Relaxed structures from a DFT study of these cases:
- the reaction Ga* + F* + CH3COOH(g) → Ga(CH3COO)* + HF(g) at a top Ga atom (originally bonded to 3 F and 2 O) on fluorinated β-Ga2O3(010), with 11.6 F per nm²
- the reaction Ga(CH3COO)* + 2 F* → Ga vacancy + GaF2(CH3COO)(g) at a top Ga atom (originally bonded to 3 F and 2 O) on fluorinated β-Ga2O3(010), with 11.6 F per nm²
- the reaction Ga* + 3 F* → Ga vacancy + GaF3(g) at a top Ga atom (originally bonded to 3 F and 2 O) on fluorinated β-Ga2O3(010), with 11.6 F per nm²
- the reaction Ga* + 3 F* + CH3COOH(g) → Ga vacancy + GaF2(CH3COO)(g) + HF(g) at a top Ga atom (originally bonded to 3 F and 2 O) on fluorinated β-Ga2O3(010), with 11.6 F per nm²
- the vacancy left by removing a top Ga atom (originally bonded to 3 F and 2 O) and 3 F on fluorinated β-Ga2O3(010), with 11.6 F per nm²
- a top Ga atom (originally bonded to 3 F and 2 O) carrying 1 CH3COO (the surface has 1 F fewer) on fluorinated β-Ga2O3(010), with 11.6 F per nm²

They can include metastable forms and reference structures, such as a clean host or a free molecule. Learned potentials proposed many of the starting structures, and made any amorphous part.

A slab (2 C, 31 F, 48 Ga, 3 H and 58 O atoms), relaxed in r2SCAN+rVV10 with the first 48 atoms held:
142
Lattice="11.595 0 0 -2.9132 11.8541 0 0 0 30" pbc="T T F"
F 0.421 1.846 6.002
F 6.207 1.847 6.006
F 2.45 10.017 6.001
F 8.243 10.016 6
F 1.438 5.93 6.186
F 7.235 5.929 6.186
F 4.337 5.929 6.371
F 10.134 5.93 6.371
Ga 0.072 5.023 7.224
Ga 5.868 5.022 7.224
Ga 2.802 6.839 7.224
Ga 8.6 6.838 7.224
F 1.545 0.019 7.572
F 7.342 0.02 7.572
Ga 1.18 1.976 7.566
Ga 6.975 1.976 7.567
O 1.456 3.825 7.609
F 4.438 3.794 7.647
O 7.253 3.825 7.608
F 10.237 3.793 7.646
O 1.418 8.035 7.608
O 7.216 8.034 7.609
F -1.565 8.067 7.646
F 4.232 8.066 7.645
Ga 1.692 9.885 7.566
Ga 7.489 9.884 7.566
F 1.327 11.842 7.574
F 7.126 11.844 7.573
O 0.003 5.939 8.832
O 2.871 5.923 8.832
O 5.801 5.938 8.832
O 8.669 5.922 8.832
O 2.711 2.022 8.922
O 8.508 2.022 8.923
Ga 2.882 4.02 8.894
Ga 8.68 4.019 8.893
Ga -0.009 7.841 8.893
Ga 5.79 7.84 8.894
O 0.161 9.838 8.921
O 5.959 9.839 8.92
Ga 4.268 1.071 9.055
Ga 10.066 1.071 9.054
O 0.104 1.823 9.086
O 5.9 1.823 9.087
O 2.77 10.037 9.085
O 8.567 10.038 9.085
Ga -1.396 10.79 9.053
Ga 4.402 10.79 9.053
Ga -0.034 4.849 10.318
Ga 5.767 4.846 10.316
Ga 2.906 7.012 10.323
Ga 8.711 7.014 10.32
O 4.16 3.972 10.368
O 9.957 3.971 10.372
O -1.282 7.9 10.376
O 4.511 7.893 10.377
O 1.539 3.849 10.464
O 7.336 3.846 10.468
O 1.341 8.024 10.474
O 7.132 8.007 10.468
O 4.265 0.075 10.612
O 10.065 0.053 10.585
Ga 1.349 1.852 10.556
Ga 7.135 1.852 10.562
Ga 1.533 10.019 10.572
Ga 7.33 9.997 10.56
O -1.395 11.795 10.587
O 4.414 11.795 10.586
O 0.069 5.888 11.848
Ga 2.984 4.073 11.875
Ga 8.784 4.074 11.888
O 5.864 5.868 11.857
O 2.816 5.99 11.868
O 8.611 5.99 11.859
Ga -0.102 7.801 11.894
Ga 5.684 7.778 11.891
O 2.793 2.081 11.982
O 8.594 2.082 11.973
O 0.091 9.785 11.998
O 5.882 9.762 11.988
Ga 10.159 1.076 12.123
O 5.971 1.95 12.077
O 0.165 1.966 12.066
O 2.691 9.935 12.102
O 8.501 9.878 12.077
Ga -1.493 10.767 12.123
Ga 4.316 10.778 12.129
Ga 4.364 1.069 12.194
O 4.235 4.101 13.355
O 10.031 4.122 13.364
Ga 5.872 4.845 13.378
Ga 0.059 4.885 13.379
Ga 2.816 6.993 13.408
Ga 8.622 6.992 13.396
O -1.338 7.735 13.375
O 4.457 7.722 13.384
Ga 1.43 1.906 13.537
O 1.613 3.934 13.489
O 7.437 3.916 13.507
O 1.27 7.949 13.545
O 7.062 7.937 13.54
O 1.448 0.004 13.604
O 7.297 0.001 13.614
Ga 7.254 1.901 13.552
Ga 7.229 9.941 13.561
Ga 1.441 9.995 13.607
O 7.225 11.841 13.612
O 4.335 0.052 13.748
O 2.801 2.124 14.834
O 8.686 2.107 14.831
F -0.117 2.158 14.796
F 5.745 2.176 14.754
Ga 3.118 3.936 14.823
O 0 9.748 14.846
F 3.001 9.689 14.798
F 8.785 9.715 14.812
Ga 8.953 3.951 14.873
F 0.113 5.93 14.884
F 2.819 5.876 14.897
F 5.892 5.902 14.878
F 8.592 5.916 14.882
Ga -0.251 7.903 14.884
Ga 5.551 7.887 14.886
O 5.809 9.736 14.857
Ga 10.069 0.908 15.217
Ga 4.439 10.947 15.231
Ga -1.383 10.955 15.216
Ga 4.256 1.015 15.402
F 11.584 0.014 16.071
F 3.021 11.814 16.1
F -0.11 11.841 16.286
F 5.844 11.85 16.268
O 3.908 4.106 16.51
F 9.611 4.095 16.486
F -0.951 7.738 16.475
F 4.875 7.694 16.487
O 4.467 1.977 17.06
C 4.356 3.205 17.306
H 5.901 3.884 18.546
C 4.827 3.693 18.634
H 4.338 4.626 18.898
H 4.684 2.927 19.391

A slab (2 C, 31 F, 48 Ga, 3 H and 58 O atoms), relaxed in r2SCAN+rVV10 with the first 48 atoms held:
142
Lattice="11.595 0 0 -2.9132 11.8541 0 0 0 30" pbc="T T F"
F 0.421 1.846 6.002
F 6.207 1.847 6.006
F 2.45 10.017 6.001
F 8.243 10.016 6
F 1.438 5.93 6.186
F 7.235 5.929 6.186
F 4.337 5.929 6.371
F 10.134 5.93 6.371
Ga 0.072 5.023 7.224
Ga 5.868 5.022 7.224
Ga 2.802 6.839 7.224
Ga 8.6 6.838 7.224
F 1.545 0.019 7.572
F 7.342 0.02 7.572
Ga 1.18 1.976 7.566
Ga 6.975 1.976 7.567
O 1.456 3.825 7.609
F 4.438 3.794 7.647
O 7.253 3.825 7.608
F 10.237 3.793 7.646
O 1.418 8.035 7.608
O 7.216 8.034 7.609
F -1.565 8.067 7.646
F 4.232 8.066 7.645
Ga 1.692 9.885 7.566
Ga 7.489 9.884 7.566
F 1.327 11.842 7.574
F 7.126 11.844 7.573
O 0.003 5.939 8.832
O 2.871 5.923 8.832
O 5.801 5.938 8.832
O 8.669 5.922 8.832
O 2.711 2.022 8.922
O 8.508 2.022 8.923
Ga 2.882 4.02 8.894
Ga 8.68 4.019 8.893
Ga -0.009 7.841 8.893
Ga 5.79 7.84 8.894
O 0.161 9.838 8.921
O 5.959 9.839 8.92
Ga 4.268 1.071 9.055
Ga 10.066 1.071 9.054
O 0.104 1.823 9.086
O 5.9 1.823 9.087
O 2.77 10.037 9.085
O 8.567 10.038 9.085
Ga -1.396 10.79 9.053
Ga 4.402 10.79 9.053
Ga -0.034 4.85 10.318
Ga 5.767 4.846 10.316
Ga 2.906 7.012 10.324
Ga 8.711 7.014 10.32
O 4.159 3.972 10.369
O 9.957 3.971 10.372
O -1.281 7.9 10.376
O 4.511 7.892 10.377
O 1.539 3.849 10.465
O 7.337 3.846 10.468
O 1.341 8.023 10.475
O 7.132 8.007 10.468
O 4.265 0.076 10.612
O 10.065 0.053 10.585
Ga 1.349 1.853 10.556
Ga 7.135 1.853 10.562
Ga 1.534 10.019 10.572
Ga 7.33 9.996 10.56
O -1.395 11.795 10.586
O 4.414 11.795 10.585
O 0.069 5.888 11.848
Ga 2.983 4.073 11.876
Ga 8.785 4.074 11.888
O 5.865 5.867 11.858
O 2.816 5.991 11.869
O 8.612 5.991 11.86
Ga -0.101 7.802 11.894
Ga 5.684 7.777 11.891
O 2.793 2.081 11.982
O 8.594 2.083 11.974
O 0.092 9.786 11.997
O 5.882 9.762 11.988
Ga 10.16 1.076 12.123
O 0.165 1.966 12.066
O 5.972 1.951 12.077
O 2.692 9.934 12.102
O 8.502 9.877 12.077
Ga -1.492 10.767 12.123
Ga 4.317 10.777 12.129
Ga 4.365 1.07 12.194
O 4.234 4.102 13.356
O 10.031 4.123 13.364
Ga 5.872 4.844 13.379
Ga 0.058 4.885 13.38
Ga 2.817 6.994 13.408
Ga 8.624 6.992 13.397
O -1.337 7.737 13.375
O 4.459 7.722 13.385
Ga 1.43 1.906 13.537
O 1.612 3.934 13.492
O 7.438 3.916 13.51
O 7.063 7.937 13.541
O 1.271 7.951 13.544
O 1.448 0.004 13.604
O 7.297 0.001 13.614
Ga 7.255 1.9 13.552
Ga 7.23 9.94 13.561
Ga 1.442 9.996 13.607
O 7.225 11.84 13.611
O 4.336 0.052 13.746
O 2.803 2.123 14.833
O 8.687 2.105 14.831
F -0.116 2.157 14.795
F 5.745 2.176 14.754
Ga 3.116 3.936 14.824
O 0.002 9.749 14.846
F 3.003 9.689 14.798
F 8.786 9.715 14.813
Ga 8.952 3.95 14.873
F 0.113 5.932 14.883
F 2.819 5.879 14.897
F 5.89 5.9 14.879
F 8.593 5.917 14.883
Ga -0.25 7.905 14.884
Ga 5.554 7.888 14.886
O 5.81 9.737 14.855
Ga 10.069 0.907 15.217
Ga 4.44 10.948 15.23
Ga -1.382 10.955 15.216
Ga 4.259 1.016 15.4
F 11.583 0.014 16.071
F 3.019 11.816 16.098
F -0.109 11.843 16.286
F 5.842 11.849 16.268
O 3.893 4.105 16.516
F 9.621 4.092 16.482
F -0.949 7.742 16.476
F 4.887 7.695 16.491
O 4.471 1.981 17.06
C 4.333 3.203 17.315
H 5.24 4.633 18.591
C 4.706 3.688 18.675
H 5.291 2.943 19.204
H 3.784 3.89 19.226

A slab (2 C, 31 F, 48 Ga, 3 H and 58 O atoms), relaxed in r2SCAN+rVV10 with the first 48 atoms held:
142
Lattice="11.595 0 0 -2.9132 11.8541 0 0 0 30" pbc="T T F"
F 0.421 1.846 6.002
F 6.207 1.847 6.006
F 2.45 10.017 6.001
F 8.243 10.016 6
F 1.438 5.93 6.186
F 7.235 5.929 6.186
F 4.337 5.929 6.371
F 10.134 5.93 6.371
Ga 0.072 5.023 7.224
Ga 5.868 5.022 7.224
Ga 2.802 6.839 7.224
Ga 8.6 6.838 7.224
F 1.545 0.019 7.572
F 7.342 0.02 7.572
Ga 1.18 1.976 7.566
Ga 6.975 1.976 7.567
O 1.456 3.825 7.609
F 4.438 3.794 7.647
O 7.253 3.825 7.608
F 10.237 3.793 7.646
O 1.418 8.035 7.608
O 7.216 8.034 7.609
F -1.565 8.067 7.646
F 4.232 8.066 7.645
Ga 1.692 9.885 7.566
Ga 7.489 9.884 7.566
F 1.327 11.842 7.574
F 7.126 11.844 7.573
O 0.003 5.939 8.832
O 2.871 5.923 8.832
O 5.801 5.938 8.832
O 8.669 5.922 8.832
O 2.711 2.022 8.922
O 8.508 2.022 8.923
Ga 2.882 4.02 8.894
Ga 8.68 4.019 8.893
Ga -0.009 7.841 8.893
Ga 5.79 7.84 8.894
O 0.161 9.838 8.921
O 5.959 9.839 8.92
Ga 4.268 1.071 9.055
Ga 10.066 1.071 9.054
O 0.104 1.823 9.086
O 5.9 1.823 9.087
O 2.77 10.037 9.085
O 8.567 10.038 9.085
Ga -1.396 10.79 9.053
Ga 4.402 10.79 9.053
Ga -0.034 4.85 10.318
Ga 5.767 4.846 10.315
Ga 2.906 7.012 10.324
Ga 8.711 7.014 10.32
O 4.159 3.972 10.369
O 9.957 3.971 10.373
O -1.281 7.9 10.376
O 4.511 7.892 10.377
O 1.539 3.849 10.465
O 7.336 3.846 10.468
O 1.342 8.024 10.475
O 7.132 8.007 10.467
O 4.266 0.076 10.612
O 10.065 0.053 10.585
Ga 1.349 1.853 10.556
Ga 7.134 1.853 10.561
Ga 1.534 10.019 10.572
Ga 7.33 9.996 10.56
O -1.394 11.795 10.586
O 4.414 11.795 10.585
O 0.069 5.888 11.848
Ga 2.983 4.073 11.876
Ga 8.785 4.074 11.888
O 5.865 5.868 11.857
O 2.817 5.99 11.869
O 8.612 5.991 11.86
Ga -0.101 7.801 11.894
Ga 5.684 7.777 11.891
O 2.793 2.081 11.983
O 8.595 2.083 11.974
O 0.092 9.786 11.998
O 5.882 9.762 11.987
Ga 10.16 1.076 12.123
O 0.166 1.966 12.066
O 5.972 1.951 12.077
O 2.692 9.934 12.102
O 8.502 9.877 12.077
Ga -1.492 10.767 12.123
Ga 4.317 10.777 12.129
Ga 4.365 1.07 12.194
O 4.235 4.101 13.355
O 10.032 4.123 13.364
Ga 5.873 4.845 13.378
Ga 0.06 4.885 13.381
Ga 2.817 6.994 13.409
Ga 8.624 6.992 13.396
O -1.337 7.737 13.375
O 4.459 7.722 13.385
Ga 1.431 1.906 13.538
O 1.613 3.934 13.493
O 7.439 3.917 13.508
O 7.063 7.937 13.54
O 1.271 7.95 13.544
O 1.447 0.004 13.605
O 7.297 0.001 13.614
Ga 7.256 1.901 13.551
Ga 7.23 9.941 13.561
Ga 1.442 9.995 13.607
O 7.224 11.841 13.612
O 4.336 0.052 13.746
O 2.803 2.123 14.835
O 8.687 2.106 14.832
F -0.116 2.156 14.795
F 5.746 2.176 14.754
Ga 3.119 3.936 14.824
O 0.001 9.749 14.846
F 3.003 9.688 14.797
F 8.785 9.714 14.813
Ga 8.953 3.951 14.873
F 0.113 5.933 14.884
F 2.819 5.877 14.898
F 5.892 5.9 14.878
F 8.593 5.917 14.882
Ga -0.252 7.904 14.884
Ga 5.554 7.888 14.886
O 5.81 9.737 14.855
Ga 10.069 0.907 15.217
Ga 4.439 10.947 15.23
Ga -1.383 10.955 15.216
Ga 4.258 1.014 15.401
F 11.582 0.012 16.071
F 3.018 11.814 16.098
F -0.109 11.841 16.287
F 5.84 11.851 16.268
O 3.913 4.107 16.508
F 9.622 4.094 16.481
F -0.955 7.74 16.474
F 4.886 7.695 16.49
O 4.473 1.979 17.059
C 4.362 3.207 17.304
H 5.832 4.123 18.485
C 4.832 3.704 18.63
H 4.191 4.509 18.98
H 4.893 2.89 19.346

A slab (2 C, 31 F, 48 Ga, 3 H and 58 O atoms), relaxed in r2SCAN+rVV10 with the first 48 atoms held:
142
Lattice="11.595 0 0 -2.9132 11.8541 0 0 0 30" pbc="T T F"
F 0.421 1.846 6.002
F 6.207 1.847 6.006
F 2.45 10.017 6.001
F 8.243 10.016 6
F 1.438 5.93 6.186
F 7.235 5.929 6.186
F 4.337 5.929 6.371
F 10.134 5.93 6.371
Ga 0.072 5.023 7.224
Ga 5.868 5.022 7.224
Ga 2.802 6.839 7.224
Ga 8.6 6.838 7.224
F 1.545 0.019 7.572
F 7.342 0.02 7.572
Ga 1.18 1.976 7.566
Ga 6.975 1.976 7.567
O 1.456 3.825 7.609
F 4.438 3.794 7.647
O 7.253 3.825 7.608
F 10.237 3.793 7.646
O 1.418 8.035 7.608
O 7.216 8.034 7.609
F -1.565 8.067 7.646
F 4.232 8.066 7.645
Ga 1.692 9.885 7.566
Ga 7.489 9.884 7.566
F 1.327 11.842 7.574
F 7.126 11.844 7.573
O 0.003 5.939 8.832
O 2.871 5.923 8.832
O 5.801 5.938 8.832
O 8.669 5.922 8.832
O 2.711 2.022 8.922
O 8.508 2.022 8.923
Ga 2.882 4.02 8.894
Ga 8.68 4.019 8.893
Ga -0.009 7.841 8.893
Ga 5.79 7.84 8.894
O 0.161 9.838 8.921
O 5.959 9.839 8.92
Ga 4.268 1.071 9.055
Ga 10.066 1.071 9.054
O 0.104 1.823 9.086
O 5.9 1.823 9.087
O 2.77 10.037 9.085
O 8.567 10.038 9.085
Ga -1.396 10.79 9.053
Ga 4.402 10.79 9.053
Ga 5.762 4.843 10.319
Ga -0.038 4.85 10.321
Ga 2.909 7.017 10.318
Ga 8.715 7.01 10.321
O 4.154 3.97 10.376
O 9.956 3.964 10.375
O -1.281 7.901 10.374
O 4.517 7.893 10.376
O 7.331 3.838 10.473
O 1.538 3.852 10.467
O 1.343 8.028 10.473
O 7.136 8.004 10.464
O 4.261 0.08 10.613
O 10.064 0.052 10.58
Ga 7.133 1.848 10.566
Ga 1.346 1.862 10.557
Ga 1.531 10.022 10.571
Ga 7.329 9.996 10.554
O -1.394 11.807 10.579
O 4.415 11.791 10.591
O 0.056 5.891 11.849
Ga 2.977 4.086 11.89
Ga 8.78 4.061 11.892
O 5.861 5.854 11.867
O 2.814 6.003 11.863
O 8.613 5.974 11.852
Ga -0.102 7.81 11.893
Ga 5.7 7.768 11.887
O 2.785 2.086 12
O 8.587 2.075 11.984
O 0.089 9.797 11.991
O 5.891 9.765 11.985
Ga 10.157 1.074 12.116
O 5.975 1.923 12.092
O 0.156 1.977 12.064
O 8.517 9.881 12.06
O 2.687 9.952 12.101
Ga -1.485 10.787 12.117
Ga 4.322 10.774 12.139
Ga 4.355 1.071 12.193
O 4.21 4.103 13.375
O 10.011 4.119 13.383
Ga 5.851 4.832 13.395
Ga 0.038 4.893 13.384
Ga 2.816 7.034 13.384
Ga 8.631 6.973 13.388
O -1.342 7.743 13.368
O 4.466 7.745 13.367
Ga 1.418 1.935 13.538
O 7.412 3.895 13.531
O 1.598 3.954 13.49
O 7.071 7.916 13.5
O 1.259 7.97 13.526
Ga 7.257 9.924 13.533
O 1.445 0.023 13.602
Ga 7.24 1.872 13.574
Ga 1.447 9.999 13.611
O 7.234 11.833 13.598
O 4.4 11.82 13.654
O 4.304 0.06 13.758
F 5.726 2.087 14.782
O 8.672 2.082 14.848
F -0.123 2.18 14.799
F 3.029 9.708 14.764
F 8.789 9.685 14.795
O 0.004 9.759 14.848
O 2.743 2.189 14.881
Ga 8.912 3.941 14.883
Ga 3.093 4.02 14.872
F 0.082 5.944 14.886
F 5.898 5.915 14.883
F 8.591 5.916 14.883
F 2.767 5.961 14.876
Ga -0.259 7.913 14.88
Ga 5.563 7.853 14.873
O 5.905 9.69 14.869
Ga 10.096 0.914 15.196
Ga -1.417 10.933 15.197
Ga 4.565 10.87 15.245
Ga 4.087 1.044 15.362
F 11.586 0.002 16.05
F 2.69 -0.001 16.293
O 3.237 11.616 16.336
F 5.975 11.82 16.288
F 3.9 4.146 16.416
F 4.794 7.773 16.442
F 9.498 4.066 16.525
F -0.985 7.768 16.462
O 4.849 1.317 17.094
C 5.925 0.671 17.209
H 7.573 1.723 17.914
C 6.866 0.985 18.306
H 7.43 0.107 18.608
H 6.332 1.435 19.138

A molecule (2 C, 2 F, 1 Ga, 3 H and 2 O atoms), relaxed in r2SCAN+rVV10:
10
pbc="F F F"
Ga 0.614 1.906 0.021
F 0.804 2.76 1.51
F 0.956 2.704 -1.473
O -0.915 0.685 -0.035
C -0.083 -0.283 0.021
C -0.54 -1.693 -0.008
O 1.155 0.023 0.082
H 0.246 -2.359 0.335
H -0.795 -1.943 -1.04
H -1.443 -1.801 0.588
